Relaxed crystal structures

Ni2Co3V3B9N9Cl16 (P3m1), relaxed in r2SCAN+rVV10:
{"group": "P3m1", "cell": {"a": 7.404, "c": 14.611}, "sites": [["B", "3d", 0.1111, 0.8889, 0.0045], ["B", "3d", 0.4444, 0.5556, 0], ["B", "3d", 0.7778, 0.2222, 0.0032], ["N", "3d", 0.2222, 0.7778, -0.0005], ["N", "3d", 0.5555, 0.4445, 0.002], ["N", "3d", 0.8889, 0.1111, 0.0063], ["Cl", "3d", 0.1633, 0.8367, 0.2287], ["Cl", "1c", "2/3", "1/3", 0.2264], ["Ni", "1a", 0, 0, 0.3162], ["V", "3d", 0.5001, 0.4999, 0.3159], ["Cl", "3d", 0.8363, 0.1637, 0.4031], ["Cl", "1b", "1/3", "2/3", 0.4052], ["Cl", "3d", 0.1643, 0.8357, 0.607], ["Cl", "1c", "2/3", "1/3", 0.6068], ["Ni", "1a", 0, 0, 0.692], ["Co", "3d", 0.5, 0.5, 0.6919], ["Cl", "3d", 0.8354, 0.1646, 0.7771], ["Cl", "1b", "1/3", "2/3", 0.7764]]}

Ni4Co3V9B18N18Cl32 (P3m1), relaxed in r2SCAN+rVV10:
{"group": "P3m1", "cell": {"a": 7.41, "c": 29.286}, "sites": [["B", "3d", 0.1111, 0.8889, 0.001], ["B", "3d", 0.4444, 0.5556, 0.9989], ["B", "3d", 0.7778, 0.2222, 0.0004], ["N", "3d", 0.2222, 0.7778, 0.9986], ["N", "3d", 0.5555, 0.4445, 0.9998], ["N", "3d", 0.8889, 0.1111, 0.0018], ["Cl", "3d", 0.1632, 0.8368, 0.1129], ["Cl", "1c", "2/3", "1/3", 0.1118], ["Ni", "1a", 0, 0, 0.1565], ["V", "3d", 0.5001, 0.4999, 0.1564], ["Cl", "3d", 0.8363, 0.1637, 0.1998], ["Cl", "1b", "1/3", "2/3", 0.2009], ["Cl", "3d", 0.1643, 0.8357, 0.3015], ["Cl", "1c", "2/3", "1/3", 0.3014], ["Ni", "1a", 0, 0, 0.3438], ["Co", "3d", 0.5, 0.5, 0.3438], ["Cl", "3d", 0.8354, 0.1646, 0.3863], ["Cl", "1b", "1/3", "2/3", 0.3859], ["B", "3d", 0.1111, 0.8889, 0.4997], ["B", "3d", 0.4444, 0.5556, 0.4975], ["B", "3d", 0.7778, 0.2222, 0.4991], ["N", "3d", 0.2222, 0.7778, 0.4973], ["N", "3d", 0.5555, 0.4445, 0.4985], ["N", "3d", 0.8889, 0.1111, 0.5005], ["Cl", "3d", 0.1633, 0.8367, 0.6116], ["Cl", "1c", "2/3", "1/3", 0.6104], ["Ni", "1a", 0, 0, 0.6551], ["V", "3d", 0.5, 0.5, 0.655], ["Cl", "3d", 0.8364, 0.1636, 0.6985], ["Cl", "1b", "1/3", "2/3", 0.6996], ["Cl", "3d", 0.1634, 0.8366, 0.8002], ["Cl", "1c", "2/3", "1/3", 0.799], ["Ni", "1a", 0, 0, 0.8437], ["V", "3d", 0.5, 0.5, 0.8436], ["Cl", "3d", 0.8363, 0.1637, 0.8872], ["Cl", "1b", "1/3", "2/3", 0.888]]}

Ni4Co3V9C36Cl32 (P1), relaxed in r2SCAN+rVV10:
{"group": "P1", "cell": {"a": 7.302, "b": 7.304, "c": 29.715, "alpha": 89.58, "beta": 89.73, "gamma": 60.03}, "sites": [["Ni", "1a", 0, 0, 0], ["Ni", "1a", 0.0011, 0.0045, 0.8133], ["Ni", "1a", 0.0128, 0.0033, 0.5018], ["Ni", "1a", 0.0141, 0.0077, 0.3133], ["Co", "1a", 0.0012, 0.5043, 0.8134], ["Co", "1a", 0.501, 0.0045, 0.8134], ["Co", "1a", 0.501, 0.5044, 0.8134], ["V", "1a", 0, 0.5002, 0.0001], ["V", "1a", 0.0128, 0.5033, 0.5019], ["V", "1a", 0.0141, 0.5076, 0.3133], ["V", "1a", 0.5002, 0, 0.0001], ["V", "1a", 0.5001, 0.5001, 0.0002], ["V", "1a", 0.5127, 0.0034, 0.5019], ["V", "1a", 0.5127, 0.5034, 0.5018], ["V", "1a", 0.5141, 0.0077, 0.3133], ["V", "1a", 0.5141, 0.5077, 0.3132], ["C", "1a", 0.1061, 0.1114, 0.6586], ["C", "1a", 0.1061, 0.4447, 0.6588], ["C", "1a", 0.1061, 0.7781, 0.6585], ["C", "1a", 0.117, 0.1149, 0.1569], ["C", "1a", 0.1171, 0.4483, 0.1571], ["C", "1a", 0.1171, 0.7816, 0.1569], ["C", "1a", 0.2172, 0.2225, 0.659], ["C", "1a", 0.2172, 0.5559, 0.6589], ["C", "1a", 0.2172, 0.8892, 0.6582], ["C", "1a", 0.2282, 0.226, 0.1572], ["C", "1a", 0.2282, 0.5594, 0.1572], ["C", "1a", 0.2281, 0.8928, 0.1566], ["C", "1a", 0.4395, 0.1114, 0.6588], ["C", "1a", 0.4395, 0.4447, 0.6586], ["C", "1a", 0.4394, 0.7781, 0.6579], ["C", "1a", 0.4504, 0.1149, 0.1571], ["C", "1a", 0.4504, 0.4483, 0.157], ["C", "1a", 0.4504, 0.7816, 0.1563], ["C", "1a", 0.5506, 0.2225, 0.6588], ["C", "1a", 0.5506, 0.5559, 0.658], ["C", "1a", 0.5506, 0.8892, 0.6581], ["C", "1a", 0.5616, 0.226, 0.1572], ["C", "1a", 0.5615, 0.5594, 0.1565], ["C", "1a", 0.5615, 0.8927, 0.1565], ["C", "1a", 0.7728, 0.1114, 0.6586], ["C", "1a", 0.7728, 0.4447, 0.6579], ["C", "1a", 0.7728, 0.7781, 0.658], ["C", "1a", 0.7838, 0.1149, 0.1569], ["C", "1a", 0.7838, 0.4482, 0.1563], ["C", "1a", 0.7838, 0.7816, 0.1563], ["C", "1a", 0.8839, 0.2225, 0.6583], ["C", "1a", 0.8839, 0.5559, 0.6582], ["C", "1a", 0.8839, 0.8892, 0.6583], ["C", "1a", 0.8949, 0.226, 0.1566], ["C", "1a", 0.8948, 0.5594, 0.1565], ["C", "1a", 0.8949, 0.8928, 0.1566], ["Cl", "1a", 0.1614, 0.674, 0.0443], ["Cl", "1a", 0.1641, 0.1633, 0.0441], ["Cl", "1a", 0.1652, 0.1676, 0.8557], ["Cl", "1a", 0.1651, 0.6748, 0.8557], ["Cl", "1a", 0.1758, 0.1638, 0.5459], ["Cl", "1a", 0.176, 0.6772, 0.5459], ["Cl", "1a", 0.1756, 0.6815, 0.357], ["Cl", "1a", 0.1784, 0.171, 0.3569], ["Cl", "1a", 0.3253, 0.8397, 0.9565], ["Cl", "1a", 0.33, 0.8413, 0.7706], ["Cl", "1a", 0.3333, 0.3342, 0.9552], ["Cl", "1a", 0.3347, 0.3389, 0.7707], ["Cl", "1a", 0.3393, 0.8473, 0.2692], ["Cl", "1a", 0.342, 0.8401, 0.4582], ["Cl", "1a", 0.3471, 0.3375, 0.4566], ["Cl", "1a", 0.3472, 0.3417, 0.268], ["Cl", "1a", 0.6669, 0.666, 0.0455], ["Cl", "1a", 0.6675, 0.6699, 0.8559], ["Cl", "1a", 0.6722, 0.1675, 0.8557], ["Cl", "1a", 0.6749, 0.1605, 0.0443], ["Cl", "1a", 0.6782, 0.6693, 0.5471], ["Cl", "1a", 0.681, 0.6735, 0.3585], ["Cl", "1a", 0.6831, 0.167, 0.5457], ["Cl", "1a", 0.6888, 0.1683, 0.357], ["Cl", "1a", 0.8362, 0.8371, 0.9567], ["Cl", "1a", 0.837, 0.3343, 0.7706], ["Cl", "1a", 0.8369, 0.8412, 0.7706], ["Cl", "1a", 0.8388, 0.3262, 0.9565], ["Cl", "1a", 0.8497, 0.3295, 0.4581], ["Cl", "1a", 0.8496, 0.8429, 0.4581], ["Cl", "1a", 0.8497, 0.8441, 0.2694], ["Cl", "1a", 0.8528, 0.3338, 0.2692]]}

Ni4Co3V9B18N18Cl32 (P3m1), relaxed in r2SCAN:
{"group": "P3m1", "cell": {"a": 7.423, "c": 30.862}, "sites": [["B", "3d", 0.1111, 0.8889, 0.0007], ["B", "3d", 0.4444, 0.5556, 0.9996], ["B", "3d", 0.7778, 0.2222, 0.0003], ["N", "3d", 0.2222, 0.7778, 0.9995], ["N", "3d", 0.5555, 0.4445, 1], ["N", "3d", 0.8889, 0.1111, 0.0011], ["Cl", "3d", 0.1633, 0.8367, 0.1148], ["Cl", "1c", "2/3", "1/3", 0.1137], ["Ni", "1a", 0, 0, 0.1563], ["V", "3d", 0.5, 0.5, 0.1562], ["Cl", "3d", 0.8364, 0.1636, 0.1977], ["Cl", "1b", "1/3", "2/3", 0.1987], ["Cl", "3d", 0.1644, 0.8356, 0.3038], ["Cl", "1c", "2/3", "1/3", 0.3038], ["Ni", "1a", 0, 0, 0.3442], ["Co", "3d", 0.5, 0.5, 0.3442], ["Cl", "3d", 0.8355, 0.1645, 0.3846], ["Cl", "1b", "1/3", "2/3", 0.3844], ["B", "3d", 0.1111, 0.8889, 0.4995], ["B", "3d", 0.4444, 0.5556, 0.4983], ["B", "3d", 0.7778, 0.2222, 0.4991], ["N", "3d", 0.2222, 0.7778, 0.4982], ["N", "3d", 0.5555, 0.4445, 0.4988], ["N", "3d", 0.8889, 0.1111, 0.4999], ["Cl", "3d", 0.1634, 0.8366, 0.6136], ["Cl", "1c", "2/3", "1/3", 0.6125], ["Ni", "1a", 0, 0, 0.6551], ["V", "3d", 0.5, 0.5, 0.655], ["Cl", "3d", 0.8364, 0.1636, 0.6965], ["Cl", "1b", "1/3", "2/3", 0.6975], ["Cl", "3d", 0.1635, 0.8365, 0.8026], ["Cl", "1c", "2/3", "1/3", 0.8014], ["Ni", "1a", 0, 0, 0.8439], ["V", "3d", 0.5, 0.5, 0.8439], ["Cl", "3d", 0.8364, 0.1636, 0.8854], ["Cl", "1b", "1/3", "2/3", 0.8864]]}

Ni4Co3V9B18N18Cl32 (P3m1), relaxed in r2SCAN+rVV10:
{"group": "P3m1", "cell": {"a": 7.413, "c": 28.929}, "sites": [["B", "3d", 0.1111, 0.8889, 0.0001], ["B", "3d", 0.4444, 0.5556, 0.9993], ["B", "3d", 0.7778, 0.2222, 0.0005], ["N", "3d", 0.2222, 0.7778, 0.9989], ["N", "3d", 0.5555, 0.4445, 1.0005], ["N", "3d", 0.8889, 0.1111, 0.0006], ["Cl", "3d", 0.1631, 0.8369, 0.1141], ["Cl", "1c", "2/3", "1/3", 0.1131], ["Ni", "1a", 0, 0, 0.1583], ["V", "3d", 0.5001, 0.4999, 0.1581], ["Cl", "3d", 0.8363, 0.1637, 0.2021], ["Cl", "1b", "1/3", "2/3", 0.2031], ["Cl", "3d", 0.1646, 0.8354, 0.305], ["Cl", "1c", "2/3", "1/3", 0.3049], ["Ni", "1a", 0, 0, 0.3478], ["Co", "3d", 0.5, 0.5, 0.3478], ["Cl", "3d", 0.8355, 0.1645, 0.3907], ["Cl", "1b", "1/3", "2/3", 0.3908], ["Cl", "3d", 0.1636, 0.8364, 0.4937], ["Cl", "1c", "2/3", "1/3", 0.4925], ["Ni", "1a", 0, 0, 0.5376], ["V", "3d", 0.5, 0.5, 0.5376], ["Cl", "3d", 0.8364, 0.1636, 0.5815], ["Cl", "1b", "1/3", "2/3", 0.5828], ["Cl", "3d", 0.1636, 0.8364, 0.6845], ["Cl", "1c", "2/3", "1/3", 0.6834], ["Ni", "1a", 0, 0, 0.7284], ["V", "3d", 0.4999, 0.5001, 0.7285], ["Cl", "3d", 0.8368, 0.1632, 0.7725], ["Cl", "1b", "1/3", "2/3", 0.7735], ["N", "3d", 0.1111, 0.8889, 0.8861], ["N", "3d", 0.4445, 0.5555, 0.8861], ["N", "3d", 0.7778, 0.2222, 0.8877], ["B", "3d", 0.2222, 0.7778, 0.8861], ["B", "3d", 0.5556, 0.4444, 0.8873], ["B", "3d", 0.8889, 0.1111, 0.8865]]}

Ni4Co3V9B18N18Cl32 (Cm), relaxed in r2SCAN+rVV10:
{"group": "Cm", "cell": {"a": 12.838, "b": 7.411, "c": 28.919, "beta": 89.78}, "sites": [["B", "2a", 0.1111, 0, 0.0001], ["B", "4b", 0.9444, 0.1667, 0.0004], ["B", "2a", 0.4443, 0, 0.9997], ["B", "4b", 0.7777, 0.6666, 0.9994], ["B", "2a", 0.7777, 0, 0.0007], ["B", "4b", 0.611, 0.1667, 0.0007], ["N", "2a", 0.2222, 0, 0.9988], ["N", "4b", 0.8888, 0.3334, 0.9993], ["N", "2a", 0.5554, 0, 0.0009], ["N", "4b", 0.7222, 0.8333, 0.0006], ["N", "2a", 0.8888, 0, 0.0009], ["N", "4b", 0.5555, 0.3334, 0.0007], ["Cl", "2a", 0.173, 0, 0.1138], ["Cl", "4b", 0.9281, 0.2463, 0.1145], ["Cl", "2a", 0.6745, 0, 0.1136], ["Ni", "2a", 0.0089, 0, 0.158], ["Co", "2a", 0.5091, 0, 0.1579], ["V", "4b", 0.7589, 0.7501, 0.1579], ["Cl", "2a", 0.8444, 0, 0.202], ["Cl", "4b", 0.59, 0.253, 0.2012], ["Cl", "2a", 0.3434, 0, 0.2021], ["Cl", "2a", 0.1718, 0, 0.3038], ["Cl", "4b", 0.9262, 0.2469, 0.3047], ["Cl", "2a", 0.673, 0, 0.3036], ["Ni", "2a", 0.0073, 0, 0.3479], ["Co", "2a", 0.5073, 0, 0.3479], ["V", "4b", 0.7573, 0.75, 0.3479], ["Cl", "2a", 0.8428, 0, 0.392], ["Cl", "4b", 0.5883, 0.2531, 0.3912], ["Cl", "2a", 0.3416, 0, 0.3923], ["Cl", "2a", 0.17, 0, 0.4939], ["Cl", "4b", 0.9245, 0.247, 0.4948], ["Cl", "2a", 0.6713, 0, 0.4936], ["Ni", "2a", 0.0056, 0, 0.538], ["Co", "2a", 0.5056, 0, 0.538], ["V", "4b", 0.7555, 0.75, 0.538], ["Cl", "2a", 0.8411, 0, 0.5821], ["Cl", "4b", 0.5866, 0.2531, 0.5813], ["Cl", "2a", 0.3398, 0, 0.5824], ["Cl", "2a", 0.1679, 0, 0.6845], ["Cl", "4b", 0.9225, 0.2455, 0.6846], ["Cl", "2a", 0.6709, 0, 0.6835], ["Ni", "2a", 0.0039, 0, 0.7284], ["V", "2a", 0.5038, 0, 0.7286], ["V", "4b", 0.7539, 0.7499, 0.7286], ["Cl", "2a", 0.8403, 0, 0.7726], ["Cl", "4b", 0.5851, 0.2553, 0.7726], ["Cl", "2a", 0.3368, 0, 0.7736], ["N", "2a", 0.1121, 0, 0.8862], ["N", "4b", 0.9454, 0.1667, 0.8862], ["N", "2a", 0.4455, 0, 0.8863], ["N", "4b", 0.7787, 0.6667, 0.8862], ["N", "2a", 0.7787, 0, 0.8878], ["N", "4b", 0.6121, 0.1666, 0.8878], ["B", "2a", 0.2232, 0, 0.8862], ["B", "4b", 0.8899, 0.3333, 0.8863], ["B", "2a", 0.5566, 0, 0.8875], ["B", "4b", 0.7232, 0.8334, 0.8874], ["B", "2a", 0.8898, 0, 0.8866], ["B", "4b", 0.5565, 0.3333, 0.8866]]}

NiFe2V4B7N7Br6Cl8 (P1), relaxed in r2SCAN+rVV10:
{"group": "P1", "cell": {"a": 6.653, "b": 6.657, "c": 15.937, "alpha": 92.06, "beta": 90.47, "gamma": 119.96}, "sites": [["Ni", "1a", 0, 0, 0], ["Fe", "1a", 0.4322, 0.1282, 0.6052], ["Fe", "1a", 0.7583, 0.7883, 0.6057], ["V", "1a", 0.0844, 0.4546, 0.6059], ["V", "1a", 0.4872, 0.5033, 0.9984], ["V", "1a", 0.5144, 0.0171, 0.0011], ["V", "1a", 0.9999, 0.4925, 0], ["B", "1a", 0.0844, 0.3097, 0.2996], ["B", "1a", 0.2272, 0.0242, 0.2998], ["B", "1a", 0.3702, 0.7385, 0.3005], ["B", "1a", 0.5131, 0.4528, 0.301], ["B", "1a", 0.656, 0.1671, 0.3007], ["B", "1a", 0.7988, 0.8813, 0.2995], ["B", "1a", 0.9416, 0.5957, 0.3008], ["N", "1a", 0.0366, 0.0715, 0.2979], ["N", "1a", 0.1796, 0.7862, 0.3004], ["N", "1a", 0.3225, 0.5003, 0.3004], ["N", "1a", 0.4655, 0.2148, 0.3013], ["N", "1a", 0.6083, 0.929, 0.3], ["N", "1a", 0.7511, 0.6434, 0.3011], ["N", "1a", 0.8941, 0.3577, 0.3007], ["Br", "1a", 0.0843, 0.1137, 0.5158], ["Br", "1a", 0.097, 0.8033, 0.6953], ["Br", "1a", 0.4171, 0.7761, 0.5161], ["Br", "1a", 0.4302, 0.4675, 0.6957], ["Br", "1a", 0.7471, 0.443, 0.5132], ["Br", "1a", 0.7646, 0.1338, 0.6976], ["Cl", "1a", 0.1492, 0.3106, 0.9057], ["Cl", "1a", 0.1631, 0.8277, 0.9139], ["Cl", "1a", 0.3349, 0.1801, 0.0908], ["Cl", "1a", 0.3412, 0.6888, 0.0937], ["Cl", "1a", 0.6596, 0.3323, 0.9055], ["Cl", "1a", 0.6659, 0.8293, 0.9084], ["Cl", "1a", 0.8381, 0.6805, 0.0873], ["Cl", "1a", 0.851, 0.1773, 0.0939]]}

V2O5 (P21/m), relaxed in r2SCAN+rVV10:
{"group": "P2_1/m", "cell": {"a": 11.482, "b": 3.543, "c": 17.736, "beta": 102.05}, "sites": [["V", "2e", 0.9933, 0.25, 0.6627], ["V", "2e", 0.2877, 0.25, 0.662], ["O", "2e", 0.129, 0.25, 0.6306], ["O", "2e", 0.0263, 0.25, 0.7535], ["O", "2e", 0.3112, 0.25, 0.7527], ["O", "2e", 0.4488, 0.25, 0.6353], ["O", "2e", 0.8162, 0.25, 0.6276], ["V", "2e", 0.0705, 0.25, 0.9056], ["V", "2e", 0.3686, 0.25, 0.9053], ["O", "2e", 0.2114, 0.25, 0.8803], ["O", "2e", 0.1008, 0.25, 0.9965], ["O", "2e", 0.3973, 0.25, 0.9962], ["O", "2e", 0.5287, 0.25, 0.8748], ["O", "2e", 0.8906, 0.25, 0.8756], ["V", "2e", 0.1502, 0.25, 0.1508], ["V", "2e", 0.4469, 0.25, 0.1514], ["O", "2e", 0.2901, 0.25, 0.1236], ["O", "2e", 0.1824, 0.25, 0.2416], ["O", "2e", 0.4723, 0.25, 0.2423], ["O", "2e", 0.6075, 0.25, 0.1215], ["O", "2e", 0.9705, 0.25, 0.121], ["V", "2e", 0.2256, 0.25, 0.4014], ["V", "2e", 0.5277, 0.25, 0.3933], ["O", "2e", 0.369, 0.25, 0.3795], ["O", "2e", 0.2411, 0.25, 0.4916], ["O", "2e", 0.573, 0.25, 0.4826], ["O", "2e", 0.6907, 0.25, 0.364], ["O", "2e", 0.0455, 0.25, 0.3659]]}
